Relaxed structures from a DFT study of S on O's site in HfZrO4 (P-1)

They can include metastable forms and reference structures, such as a clean host or a free molecule. Learned potentials proposed many of the starting structures, and made any amorphous part.

A periodic cell (Hf12O47SZr12), relaxed in r2SCAN:
72
Lattice="-6.0065 5.1987 -5.2178 -6.0416 -5.2094 -5.2139 -3.3502 0.0228 10.493" pbc="T T T"
O -8.485 -0.822 -7.015
Zr -10.27 0.176 -6.682
Hf -7.388 -2.405 -6.325
Hf -7.344 2.818 -6.293
O -9.084 1.742 -6.056
O -10.914 -1.28 -5.285
O -6.371 -3.859 -5.114
O -11.389 1.269 -5.058
O -6.24 1.312 -5.09
O -8.113 -1.731 -4.396
O -8.098 3.477 -4.402
Hf -9.816 -2.817 -4.096
Hf -9.828 2.417 -4.125
Zr -6.959 -0.161 -3.681
Zr -12.034 -0.226 -3.639
O -8.676 0.898 -3.41
O -10.443 -1.356 -2.675
O -5.371 -1.303 -2.704
O -5.346 3.765 -2.645
O -5.831 1.341 -2.468
O -10.972 1.372 -2.453
O -5.839 -3.8 -2.445
O -2.509 -0.87 -1.781
O -7.602 4.344 -1.751
O -7.648 -0.852 -1.749
O -12.708 -0.82 -1.652
Zr -9.377 0.24 -1.482
Zr -4.242 0.22 -1.504
Zr -14.458 0.259 -1.386
Hf -6.484 -2.378 -1.048
Hf -6.452 2.8 -1.044
O -8.178 -3.468 -0.76
O -8.185 1.767 -0.783
O -3.083 1.785 -0.831
O -9.94 -1.299 -0.067
O -4.899 -1.271 -0.096
O -10.479 1.264 0.148
O -5.361 1.281 0.15
O -7.182 -1.78 0.895
O -7.177 3.438 0.878
O -12.146 -1.969 0.957
Hf -8.927 2.418 1.123
Hf -8.898 -2.879 1.154
S -13.198 0.47 1.279
Zr -10.935 -0.301 1.549
Zr -0.841 -0.198 1.541
Zr -6.025 -0.201 1.556
O -7.79 -4.413 1.835
O -7.786 0.853 1.804
O -2.604 0.877 1.807
O -4.441 -1.353 2.526
O -9.476 -1.411 2.587
O -9.55 3.845 2.569
O -10.099 -3.868 2.77
O -10.064 1.35 2.766
O -4.91 1.371 2.753
O -6.67 -0.733 3.527
Zr -3.332 0.212 3.729
Zr -8.447 0.281 3.759
O -7.464 -3.183 4.241
Hf -5.611 -2.369 4.161
Hf -5.524 2.803 4.198
O -7.302 1.834 4.434
O -9.203 -1.173 5.148
O -4.013 -1.287 5.159
O -9.142 3.94 5.179
O -4.432 1.244 5.359
O -6.341 -1.771 6.096
Hf -8.189 -2.575 6.291
Hf -7.988 2.412 6.384
Zr -5.119 -0.216 6.798
O -6.91 0.814 7.031

A periodic cell (Hf12O47SZr12, charge +2), relaxed in r2SCAN:
72
Lattice="-6.0065 5.1987 -5.2178 -6.0416 -5.2094 -5.2139 -3.3502 0.0228 10.493" pbc="T T T"
O -8.543 -0.761 -7.107
Zr -10.319 0.156 -6.603
Hf -7.418 -2.385 -6.32
Hf -7.402 2.782 -6.294
O -9.128 1.74 -6.064
O -10.933 -1.272 -5.268
O -6.353 -3.858 -5.139
O -6.266 1.275 -5.101
O -11.412 1.273 -5.039
O -8.144 -1.679 -4.442
O -8.133 3.47 -4.397
Hf -9.834 -2.801 -4.085
Hf -4.871 -2.593 -4.103
Hf -9.85 2.418 -4.106
Zr -6.983 -0.147 -3.682
Zr -12.058 -0.217 -3.61
O -8.688 0.907 -3.397
O -10.468 -1.34 -2.66
O -5.394 -1.263 -2.674
O -5.246 3.921 -2.736
O -5.671 -3.796 -2.487
O -5.832 1.418 -2.477
O -10.97 1.389 -2.414
O -12.818 -0.945 -1.756
O -7.666 -0.875 -1.768
O -2.509 -0.836 -1.752
O -7.578 4.35 -1.8
Zr -14.613 0.114 -1.479
Zr -9.36 0.235 -1.476
Zr -4.249 0.246 -1.478
Hf -6.467 2.825 -1.051
Hf -6.473 -2.358 -1.028
O -8.155 1.758 -0.763
O -3.1 1.819 -0.828
O -8.137 -3.493 -0.736
O -9.968 -1.29 -0.056
O -4.906 -1.263 -0.076
O -10.418 1.288 0.174
O -5.367 1.294 0.167
S -13.084 0.49 0.572
O -7.211 3.507 0.833
O -7.21 -1.728 0.858
O -12.244 -1.85 0.967
Hf -8.906 -2.863 1.143
Hf -8.883 2.411 1.142
Zr -0.895 -0.216 1.495
Zr -10.892 -0.28 1.562
Zr -6.023 -0.206 1.568
O -2.584 0.931 1.823
O -7.759 -4.303 1.937
O -7.751 0.882 1.87
O -4.423 -1.328 2.546
O -9.492 -1.41 2.596
O -9.583 3.841 2.556
O -10.129 -3.861 2.768
O -10.065 1.338 2.776
O -4.911 1.364 2.776
O -6.74 -0.904 3.528
Zr -3.311 0.247 3.734
Zr -8.444 0.264 3.793
Hf -5.466 -2.321 4.196
Hf -5.544 2.805 4.204
O -7.269 1.754 4.493
O -7.228 -3.495 4.585
O -3.996 -1.257 5.167
O -9.165 -1.23 5.182
O -9.211 3.875 5.163
O -4.441 1.272 5.37
O -6.335 -1.818 6.17
Hf -8.023 2.409 6.383
Zr -5.175 -0.193 6.798
O -6.927 0.828 7.052

A periodic cell (Hf12O47SZr12, charge +4), relaxed in r2SCAN:
72
Lattice="-6.0065 5.1987 -5.2178 -6.0416 -5.2094 -5.2139 -3.3502 0.0228 10.493" pbc="T T T"
O -8.603 -0.8 -7.143
Zr -10.387 0.051 -6.62
Hf -7.479 -2.406 -6.363
O -9.076 1.777 -6.279
O -10.976 -1.326 -5.273
O -6.397 -3.926 -5.164
O -11.336 1.267 -5.087
O -6.184 1.286 -5.067
O -8.187 -1.71 -4.495
O -8.11 3.466 -4.547
Hf -5.005 -2.713 -4.244
Hf -9.85 -2.854 -4.089
Hf -9.852 2.454 -4.12
Zr -7.019 -0.192 -3.721
Zr -12.059 -0.227 -3.633
O -8.693 0.923 -3.469
O -10.481 -1.362 -2.696
O -5.448 -1.312 -2.75
O -5.284 3.854 -2.689
O -5.691 -3.919 -2.58
O -5.858 1.369 -2.481
O -10.968 1.352 -2.425
O -2.755 -1.192 -1.963
O -7.648 4.259 -1.852
O -12.811 -0.935 -1.78
O -7.702 -0.914 -1.834
Zr -9.374 0.213 -1.501
Zr -4.388 0.267 -1.512
Zr -14.477 0.229 -1.43
Hf -6.483 -2.388 -1.09
Hf -6.528 2.787 -1.041
O -3.083 1.676 -0.808
O -8.102 -3.563 -0.749
O -8.206 1.71 -0.735
O -9.973 -1.29 -0.089
O -4.904 -1.282 -0.129
O -5.397 1.276 0.144
O -10.501 1.276 0.237
O -7.209 -1.711 0.761
O -12.329 -1.62 0.839
O -7.272 3.537 0.808
Hf -8.856 -2.832 1.101
Hf -8.893 2.384 1.169
Zr -10.936 -0.302 1.541
Zr -0.927 -0.255 1.508
Zr -6.01 -0.235 1.545
O -2.59 0.899 1.828
O -7.674 0.896 1.876
O -7.704 -4.23 1.97
O -9.553 -1.419 2.527
O -4.418 -1.371 2.515
S -12.341 2.589 2.545
O -9.607 3.863 2.601
O -10.104 -3.891 2.772
O -9.897 1.26 2.835
O -4.909 1.333 2.766
O -6.758 -1.022 3.458
Zr -3.335 0.203 3.719
Zr -8.356 0.209 3.785
Hf -5.556 -2.453 4.208
Hf -5.538 2.835 4.154
Hf -10.452 2.737 4.26
O -7.2 1.706 4.537
O -7.221 -3.635 4.797
O -9.238 -1.26 5.109
O -4.071 -1.283 5.165
O -9.054 3.946 5.204
O -4.413 1.312 5.355
O -6.425 -1.657 6.139
Hf -7.945 2.42 6.399
Zr -5.049 -0.081 6.732
O -6.804 0.927 7.142

A periodic cell (Hf12O47SZr12, charge -2), relaxed in r2SCAN:
72
Lattice="-6.0065 5.1987 -5.2178 -6.0416 -5.2094 -5.2139 -3.3502 0.0228 10.493" pbc="T T T"
O -8.602 -0.942 -7.103
Zr -10.282 0.236 -6.786
Hf -7.406 -2.403 -6.347
Hf -7.405 2.748 -6.299
O -8.941 1.517 -5.704
O -10.941 -1.279 -5.285
O -6.416 -3.913 -5.187
O -11.414 1.303 -5.087
O -6.212 1.26 -5.052
O -8.151 -1.703 -4.414
O -8.098 3.48 -4.398
Hf -9.833 -2.816 -4.103
Hf -9.798 2.361 -4.074
Zr -12.041 -0.214 -3.672
Zr -6.957 -0.197 -3.685
O -8.619 0.927 -3.252
O -10.466 -1.346 -2.685
O -5.391 -1.311 -2.744
O -5.334 3.787 -2.682
O -5.932 -3.812 -2.496
O -5.841 1.346 -2.457
O -10.974 1.356 -2.449
O -12.777 -0.889 -1.751
O -7.667 -0.891 -1.757
O -7.613 4.323 -1.763
O -2.502 -0.821 -1.742
Zr -4.241 0.233 -1.5
Zr -14.524 0.203 -1.437
Zr -9.368 0.228 -1.435
Hf -6.467 -2.384 -1.075
Hf -6.447 2.819 -1.047
O -8.188 -3.48 -0.77
O -3.085 1.77 -0.781
O -8.146 1.734 -0.732
O -10.023 -1.32 -0.081
O -4.873 -1.3 -0.106
O -10.446 1.264 0.144
O -5.358 1.275 0.134
O -12.372 -1.731 0.803
O -7.232 -1.734 0.797
O -7.207 3.48 0.857
Hf -8.937 -2.842 1.119
Hf -8.899 2.374 1.162
Zr -6.003 -0.244 1.505
Zr -0.818 -0.207 1.506
Zr -11.137 -0.267 1.568
O -7.667 0.887 1.817
O -2.611 0.897 1.82
O -7.765 -4.322 1.853
S -12.274 1.799 2.24
O -9.564 -1.377 2.53
O -4.417 -1.344 2.545
O -9.567 3.86 2.534
O -10.092 -3.84 2.748
O -4.923 1.354 2.753
O -9.822 1.321 2.852
O -6.769 -0.969 3.304
Zr -3.325 0.215 3.72
Zr -8.397 0.196 3.777
Hf -5.597 -2.352 4.185
Hf -5.555 2.818 4.167
O -7.32 -3.439 4.463
O -7.222 1.687 4.494
O -9.235 -1.255 5.114
O -9.124 3.889 5.14
O -4.022 -1.307 5.161
O -4.459 1.257 5.365
O -6.551 -1.359 5.805
Hf -8.206 -2.758 6.262
Hf -8.039 2.398 6.371
Zr -5.17 -0.232 6.781
O -6.837 0.978 7.147

A periodic cell (Hf12O47SZr12, charge -1, atomic moments summing to 0.7 μB), relaxed in r2SCAN:
72
Lattice="-6.0065 5.1987 -5.2178 -6.0416 -5.2094 -5.2139 -3.3502 0.0228 10.493" pbc="T T T"
O -8.585 -0.956 -7.088
Zr -10.269 0.223 -6.716
Hf -7.411 -2.409 -6.339
Hf -7.405 2.742 -6.31
O -8.935 1.508 -5.699
O -10.934 -1.294 -5.283
O -6.352 -3.924 -5.145
O -11.412 1.291 -5.09
O -6.206 1.285 -5.051
O -8.145 -1.706 -4.408
O -8.122 3.486 -4.413
Hf -9.835 -2.818 -4.094
Hf -9.821 2.364 -4.071
Zr -12.045 -0.224 -3.667
Zr -6.975 -0.167 -3.69
O -8.624 0.946 -3.247
O -5.399 -1.294 -2.75
O -10.467 -1.345 -2.682
O -5.324 3.844 -2.713
O -5.866 -3.838 -2.529
O -5.831 1.37 -2.46
O -10.981 1.353 -2.447
O -12.798 -0.911 -1.777
O -7.666 -0.894 -1.769
O -2.519 -0.851 -1.767
O -7.629 4.308 -1.781
Zr -14.531 0.201 -1.469
Zr -4.242 0.238 -1.501
Zr -9.365 0.231 -1.435
Hf -6.474 -2.392 -1.091
Hf -6.451 2.821 -1.052
O -8.177 -3.499 -0.776
O -3.059 1.74 -0.756
O -8.135 1.725 -0.726
O -10.011 -1.326 -0.081
O -4.88 -1.309 -0.12
O -5.353 1.275 0.136
O -10.435 1.255 0.152
O -12.388 -1.66 0.795
O -7.227 -1.736 0.777
O -7.214 3.492 0.837
Hf -8.924 -2.844 1.114
Hf -8.894 2.375 1.158
Zr -6.007 -0.248 1.502
Zr -0.89 -0.228 1.51
Zr -11.074 -0.294 1.578
O -7.66 0.897 1.831
O -2.617 0.892 1.83
O -7.76 -4.317 1.856
S -12.323 1.737 2.207
O -9.535 -1.389 2.538
O -4.423 -1.344 2.54
O -9.582 3.854 2.525
O -10.088 -3.849 2.762
O -4.922 1.355 2.761
O -9.829 1.317 2.851
O -6.779 -0.99 3.3
Zr -3.345 0.209 3.734
Zr -8.382 0.214 3.781
Hf -5.604 -2.364 4.185
Hf -5.552 2.828 4.166
O -7.312 -3.492 4.512
O -7.21 1.698 4.511
O -9.242 -1.235 5.111
O -9.139 3.927 5.143
O -4.04 -1.312 5.157
O -4.458 1.266 5.373
O -6.567 -1.35 5.804
Hf -8.222 -2.678 6.258
Hf -8.032 2.42 6.373
Zr -5.178 -0.222 6.776
O -6.825 1.004 7.155

A periodic cell (Hf12O47SZr12, charge +1, atomic moments summing to 0.8 μB), relaxed in r2SCAN:
72
Lattice="-6.0065 5.1987 -5.2178 -6.0416 -5.2094 -5.2139 -3.3502 0.0228 10.493" pbc="T T T"
O -8.515 -0.791 -7.06
Zr -10.294 0.176 -6.64
Hf -7.409 -2.396 -6.323
Hf -7.365 2.809 -6.298
O -9.107 1.748 -6.076
O -10.922 -1.265 -5.283
O -6.39 -3.858 -5.115
O -11.397 1.27 -5.052
O -6.253 1.299 -5.096
O -8.131 -1.705 -4.416
O -8.118 3.469 -4.4
Hf -4.869 -2.594 -4.169
Hf -9.828 -2.808 -4.095
Hf -9.845 2.42 -4.117
Zr -6.977 -0.148 -3.684
Zr -12.045 -0.222 -3.623
O -8.69 0.903 -3.408
O -10.453 -1.35 -2.669
O -5.389 -1.275 -2.693
O -5.278 3.865 -2.702
O -5.746 -3.792 -2.471
O -5.832 1.395 -2.479
O -10.978 1.377 -2.434
O -7.656 -0.856 -1.756
O -2.507 -0.845 -1.76
O -7.586 4.35 -1.778
O -12.745 -0.868 -1.684
Zr -9.369 0.243 -1.481
Zr -4.248 0.232 -1.496
Zr -14.505 0.207 -1.405
Hf -6.482 -2.367 -1.041
Hf -6.458 2.818 -1.048
O -8.158 -3.484 -0.756
O -8.174 1.771 -0.778
O -3.101 1.808 -0.836
O -9.943 -1.296 -0.062
O -4.905 -1.266 -0.089
O -10.46 1.266 0.159
O -5.368 1.29 0.155
O -7.191 -1.762 0.88
O -7.187 3.463 0.862
O -12.162 -1.948 0.978
S -13.163 0.433 0.999
Hf -8.898 -2.88 1.149
Hf -8.911 2.421 1.131
Zr -0.89 -0.206 1.51
Zr -10.893 -0.301 1.559
Zr -6.027 -0.201 1.562
O -7.778 0.864 1.83
O -2.61 0.897 1.814
O -7.776 -4.374 1.876
O -4.437 -1.344 2.536
O -9.475 -1.415 2.597
O -9.558 3.846 2.567
O -10.104 -3.865 2.777
O -10.068 1.343 2.768
O -4.913 1.368 2.766
O -6.695 -0.789 3.532
Zr -3.331 0.22 3.736
Zr -8.444 0.278 3.776
Hf -5.57 -2.361 4.188
Hf -5.529 2.802 4.205
O -7.412 -3.256 4.357
O -7.29 1.806 4.457
O -4.015 -1.282 5.165
O -9.193 -1.193 5.169
O -9.179 3.917 5.169
O -4.431 1.25 5.365
O -6.337 -1.807 6.154
Hf -7.997 2.404 6.379
Zr -5.139 -0.21 6.805
O -6.923 0.81 7.036

A periodic cell (Hf12O47SZr12, charge +3, atomic moments summing to 0.8 μB), relaxed in r2SCAN:
72
Lattice="-6.0065 5.1987 -5.2178 -6.0416 -5.2094 -5.2139 -3.3502 0.0228 10.493" pbc="T T T"
O -8.504 -0.779 -7.12
Zr -10.291 0.134 -6.598
Hf -7.407 -2.396 -6.31
Hf -7.416 2.817 -6.297
O -9.109 1.717 -6.067
O -10.916 -1.273 -5.26
O -6.328 -3.891 -5.134
O -11.41 1.27 -5.058
O -6.278 1.257 -5.09
O -8.14 -1.702 -4.445
O -8.133 3.459 -4.395
Hf -4.838 -2.626 -4.17
Hf -9.831 -2.815 -4.097
Hf -4.811 2.334 -4.095
Hf -9.846 2.412 -4.103
Zr -6.995 -0.19 -3.669
Zr -12.04 -0.193 -3.616
O -8.695 0.889 -3.389
O -10.469 -1.355 -2.656
O -5.385 -1.296 -2.699
O -5.283 3.862 -2.704
O -5.581 -3.845 -2.549
O -5.863 1.376 -2.473
O -10.972 1.365 -2.408
O -7.67 -0.894 -1.762
O -2.521 -0.829 -1.77
O -7.585 4.354 -1.78
O -12.804 -0.914 -1.721
Zr -14.618 0.177 -1.484
Zr -9.348 0.244 -1.462
Zr -4.255 0.241 -1.486
Hf -6.454 -2.376 -1.048
Hf -6.459 2.823 -1.043
O -8.147 -3.491 -0.755
O -8.153 1.77 -0.761
O -3.091 1.806 -0.824
O -4.902 -1.274 -0.091
O -10.031 -1.282 -0.023
O -10.397 1.313 0.196
O -5.364 1.286 0.157
S -12.982 0.059 0.555
O -7.204 -1.734 0.836
O -12.476 -1.527 0.904
O -7.178 3.503 0.854
Hf -8.893 -2.857 1.126
Hf -8.863 2.46 1.141
Zr -0.91 -0.224 1.511
Zr -6.021 -0.218 1.553
Zr -10.76 -0.175 1.657
O -2.588 0.915 1.822
O -7.772 -4.322 1.906
O -7.762 0.877 1.873
O -4.432 -1.346 2.537
O -9.588 3.874 2.549
O -9.446 -1.402 2.611
O -10.134 -3.834 2.757
O -10.019 1.378 2.81
O -4.916 1.362 2.76
O -6.705 -0.863 3.543
Zr -3.319 0.224 3.735
Zr -8.376 0.278 3.823
Hf -5.496 2.786 4.136
Hf -5.516 -2.367 4.209
O -7.266 -3.474 4.546
O -7.238 1.787 4.54
O -9.149 -1.242 5.188
O -4.013 -1.241 5.169
O -9.222 3.881 5.16
O -4.477 1.32 5.368
O -6.321 -1.842 6.192
Zr -5.172 -0.184 6.79
O -6.893 0.926 7.061

A periodic cell (Hf12O47SZr12, charge +6), relaxed in r2SCAN:
72
Lattice="-6.0065 5.1987 -5.2178 -6.0416 -5.2094 -5.2139 -3.3502 0.0228 10.493" pbc="T T T"
O -8.581 -0.778 -7.157
Zr -10.36 0.014 -6.605
Hf -7.478 -2.403 -6.366
O -9.101 1.812 -6.257
Hf -7.054 2.859 -6.048
O -10.963 -1.34 -5.263
O -6.377 -3.924 -5.169
O -6.218 1.263 -5.191
O -11.323 1.267 -5.082
O -8.19 -1.703 -4.52
O -8.117 3.546 -4.522
Hf -4.97 -2.769 -4.239
Hf -9.847 -2.849 -4.102
Hf -9.867 2.45 -4.096
Zr -7.004 -0.226 -3.716
Zr -12.041 -0.22 -3.633
O -8.643 0.939 -3.489
O -10.457 -1.366 -2.704
O -5.372 -1.372 -2.732
O -5.265 3.82 -2.654
O -5.663 -3.944 -2.572
O -5.818 1.335 -2.525
O -10.927 1.357 -2.462
O -2.665 -1.321 -1.976
O -12.775 -0.922 -1.772
O -7.657 -0.928 -1.849
O -7.654 4.261 -1.841
Zr -14.444 0.236 -1.457
Zr -9.347 0.187 -1.522
Zr -4.376 0.232 -1.509
Hf -6.467 -2.406 -1.07
Hf -6.488 2.783 -1.08
O -8.158 1.705 -0.76
O -3.084 1.659 -0.828
O -8.088 -3.565 -0.717
O -9.969 -1.333 -0.103
O -4.906 -1.275 -0.103
O -10.444 1.212 0.118
O -5.425 1.258 0.13
O -12.313 -1.671 0.847
O -7.225 -1.667 0.783
O -7.245 3.537 0.782
Hf -8.887 2.485 1.04
Hf -8.861 -2.823 1.102
Zr -10.985 -0.337 1.459
Zr -6.036 -0.211 1.539
Zr -0.89 -0.199 1.582
O -2.568 0.946 1.864
O -7.672 -4.203 1.976
O -8.032 0.9 1.985
O -9.578 -1.333 2.548
O -4.47 -1.344 2.497
O -10.916 1.791 2.503
O -10.087 -3.858 2.746
O -4.957 1.331 2.734
S -12.323 2.496 2.652
O -9.532 3.879 2.663
O -6.717 -0.983 3.553
Zr -3.335 0.223 3.703
Zr -8.29 0.126 3.844
Hf -5.532 2.814 4.128
Hf -5.52 -2.513 4.204
O -7.203 1.697 4.552
O -7.186 -3.644 4.797
O -9.2 -1.302 5.147
O -4.054 -1.292 5.15
O -4.409 1.289 5.336
O -8.988 3.983 5.297
O -6.262 -1.836 6.267
Hf -7.907 2.378 6.417
Zr -5.011 -0.084 6.736
O -6.79 0.832 7.123

A periodic cell (Hf12O47SZr12, charge +5, atomic moments summing to 0.8 μB), relaxed in r2SCAN:
72
Lattice="-6.0065 5.1987 -5.2178 -6.0416 -5.2094 -5.2139 -3.3502 0.0228 10.493" pbc="T T T"
O -8.601 -0.785 -7.144
Zr -10.395 0.005 -6.625
Hf -7.492 -2.398 -6.375
O -9.096 1.811 -6.346
O -10.983 -1.342 -5.266
O -6.418 -3.94 -5.184
O -11.307 1.264 -5.101
O -6.181 1.28 -5.073
O -8.182 -1.717 -4.498
O -8.106 3.46 -4.547
Hf -5.051 -2.745 -4.286
Hf -9.85 -2.853 -4.087
Hf -9.862 2.459 -4.096
Zr -7.019 -0.2 -3.713
Zr -12.06 -0.228 -3.64
O -8.684 0.921 -3.486
O -10.478 -1.36 -2.699
O -5.413 -1.346 -2.748
O -5.29 3.827 -2.675
O -5.672 -3.94 -2.601
O -5.849 1.348 -2.48
O -10.96 1.36 -2.436
O -2.69 -1.232 -1.955
O -7.656 4.251 -1.851
O -12.801 -0.92 -1.776
O -7.682 -0.915 -1.836
Zr -14.467 0.237 -1.452
Zr -9.372 0.205 -1.509
Zr -4.391 0.268 -1.495
Hf -6.476 -2.397 -1.081
Hf -6.537 2.774 -1.039
O -3.092 1.683 -0.821
O -8.09 -3.566 -0.743
O -8.211 1.705 -0.737
O -9.971 -1.29 -0.095
O -4.884 -1.286 -0.128
O -5.405 1.266 0.146
O -10.509 1.272 0.209
O -7.195 -1.707 0.767
O -7.278 3.539 0.807
O -12.318 -1.645 0.853
Hf -8.853 -2.815 1.094
Hf -8.906 2.399 1.151
Zr -10.945 -0.297 1.518
Zr -0.928 -0.258 1.528
Zr -6.021 -0.222 1.557
O -2.588 0.899 1.832
O -7.719 0.891 1.88
O -7.694 -4.215 1.965
O -9.554 -1.384 2.523
O -4.44 -1.365 2.524
O -9.596 3.889 2.616
O -10.096 -3.861 2.753
O -9.995 1.34 2.803
O -4.915 1.336 2.763
O -6.765 -0.99 3.509
Zr -3.334 0.21 3.719
Zr -8.381 0.219 3.762
Hf -5.541 2.833 4.147
Hf -5.548 -2.457 4.197
Hf -10.39 2.779 4.319
O -7.22 1.718 4.527
O -7.23 -3.612 4.786
O -9.238 -1.263 5.107
O -4.076 -1.281 5.167
O -9.02 3.959 5.232
O -4.407 1.318 5.344
O -6.346 -1.74 6.243
Hf -7.924 2.4 6.411
Zr -5.023 -0.058 6.729
O -6.804 0.878 7.138
S -6.432 -2.585 7.823

A periodic cell (Hf12O47SZr12), relaxed in r2SCAN:
72
Lattice="-6.0065 5.1987 -5.2178 -6.0416 -5.2094 -5.2139 -3.3502 0.0228 10.493" pbc="T T T"
O -8.519 -0.86 -7.012
Zr -10.282 0.223 -6.733
Hf -7.328 -2.352 -6.33
Hf -7.36 2.812 -6.29
O -9.086 1.751 -6.021
O -10.923 -1.245 -5.3
O -6.284 -3.982 -5.181
O -11.403 1.296 -5.082
O -6.258 1.288 -5.09
O -8.099 -1.71 -4.395
O -8.097 3.437 -4.385
Hf -9.816 -2.769 -4.057
Hf -9.835 2.414 -4.115
Zr -12.055 -0.219 -3.67
Zr -6.981 -0.176 -3.726
O -8.67 0.905 -3.392
S -5.078 -1.418 -2.698
O -10.465 -1.339 -2.675
O -5.312 3.842 -2.71
O -5.896 -3.952 -2.488
O -10.958 1.358 -2.481
O -5.802 1.384 -2.434
O -12.798 -0.91 -1.777
O -7.651 -0.874 -1.754
O -7.641 4.323 -1.774
O -2.431 -0.784 -1.712
Zr -14.549 0.164 -1.542
Zr -9.362 0.222 -1.48
Zr -4.166 0.373 -1.355
Hf -6.462 2.838 -1.057
Hf -6.536 -2.429 -0.967
O -8.25 -3.457 -0.777
O -8.17 1.745 -0.772
O -3.007 1.863 -0.746
O -10.036 -1.289 -0.076
O -4.909 -1.212 0.007
O -10.493 1.275 0.142
O -5.346 1.353 0.194
O -7.205 3.465 0.838
O -12.355 -1.724 0.851
O -7.243 -1.75 0.881
Hf -8.98 -2.827 1.133
Hf -8.931 2.399 1.112
Zr -0.899 -0.224 1.531
Zr -11.131 -0.227 1.557
Zr -6.031 -0.194 1.571
O -7.804 -4.366 1.771
O -12.889 0.818 1.813
O -7.765 0.89 1.827
O -2.643 0.875 1.794
O -9.568 -1.339 2.518
O -4.433 -1.347 2.547
O -9.577 3.854 2.521
O -10.08 -3.814 2.747
O -10.069 1.377 2.775
O -4.935 1.371 2.775
O -6.742 -0.858 3.468
Zr -3.365 0.214 3.735
Zr -8.478 0.246 3.75
Hf -5.542 -2.37 4.132
Hf -5.575 2.821 4.183
O -7.263 -3.508 4.315
O -7.278 1.73 4.494
O -9.145 -1.259 5.09
O -3.985 -1.277 5.133
O -9.118 3.923 5.158
O -4.506 1.269 5.377
O -6.297 -1.774 6.009
Hf -7.981 -3.006 6.153
Hf -8.034 2.41 6.387
Zr -5.187 -0.216 6.783
O -6.81 0.977 7.143

A periodic cell (Hf12O47SZr12, charge +2), relaxed in r2SCAN:
72
Lattice="-6.0065 5.1987 -5.2178 -6.0416 -5.2094 -5.2139 -3.3502 0.0228 10.493" pbc="T T T"
O -8.564 -0.901 -7.029
Zr -10.257 0.265 -6.766
Hf -7.358 -2.368 -6.308
Hf -7.289 2.709 -6.232
O -8.925 1.57 -5.871
O -10.934 -1.207 -5.313
O -6.278 -3.986 -5.232
O -11.362 1.334 -5.078
O -6.228 1.284 -5.086
O -8.125 3.535 -4.462
O -8.13 -1.686 -4.424
Hf -9.833 -2.76 -4.067
Hf -9.805 2.42 -4.09
Zr -12.044 -0.21 -3.666
Zr -6.999 -0.162 -3.724
O -8.601 0.927 -3.349
O -10.429 -1.326 -2.667
O -5.336 3.882 -2.717
O -5.937 -3.727 -2.587
O -10.889 1.335 -2.475
O -5.833 1.375 -2.456
S -4.335 -1.979 -2.264
O -2.894 -1.174 -1.885
O -12.806 -0.926 -1.8
O -7.422 -0.851 -1.81
O -7.627 4.378 -1.793
Zr -14.547 0.157 -1.555
Zr -9.325 0.223 -1.448
Zr -4.339 0.436 -1.361
Hf -6.487 2.895 -1.047
Hf -6.53 -2.424 -0.87
O -3.006 1.737 -0.751
O -8.171 1.754 -0.754
O -8.232 -3.436 -0.744
O -10.001 -1.275 -0.06
O -4.935 -1.121 0.078
O -10.478 1.283 0.148
O -5.397 1.417 0.182
O -7.232 3.504 0.834
O -12.307 -1.768 0.862
O -7.263 -1.738 0.923
Hf -8.942 2.412 1.13
Hf -8.992 -2.822 1.161
Zr -0.905 -0.173 1.511
Zr -11.136 -0.224 1.566
Zr -6.035 -0.159 1.606
O -12.925 0.762 1.746
O -7.82 -4.37 1.778
O -2.642 0.918 1.812
O -7.777 0.905 1.852
O -9.57 -1.364 2.597
O -4.411 -1.347 2.567
O -9.749 3.876 2.579
O -10.154 -3.855 2.737
O -10.058 1.346 2.791
O -4.937 1.384 2.762
O -6.729 -0.857 3.472
Zr -3.351 0.242 3.726
Zr -8.444 0.224 3.768
Hf -5.5 -2.374 4.117
Hf -5.564 2.834 4.174
O -7.231 -3.526 4.283
O -7.269 1.736 4.491
O -3.967 -1.257 5.145
O -9.121 -1.281 5.242
O -9.105 3.91 5.152
O -4.507 1.279 5.349
O -6.305 -1.729 5.93
Hf -7.971 -2.954 6.054
Hf -8.001 2.441 6.376
Zr -5.19 -0.177 6.685
O -6.899 0.884 7.143
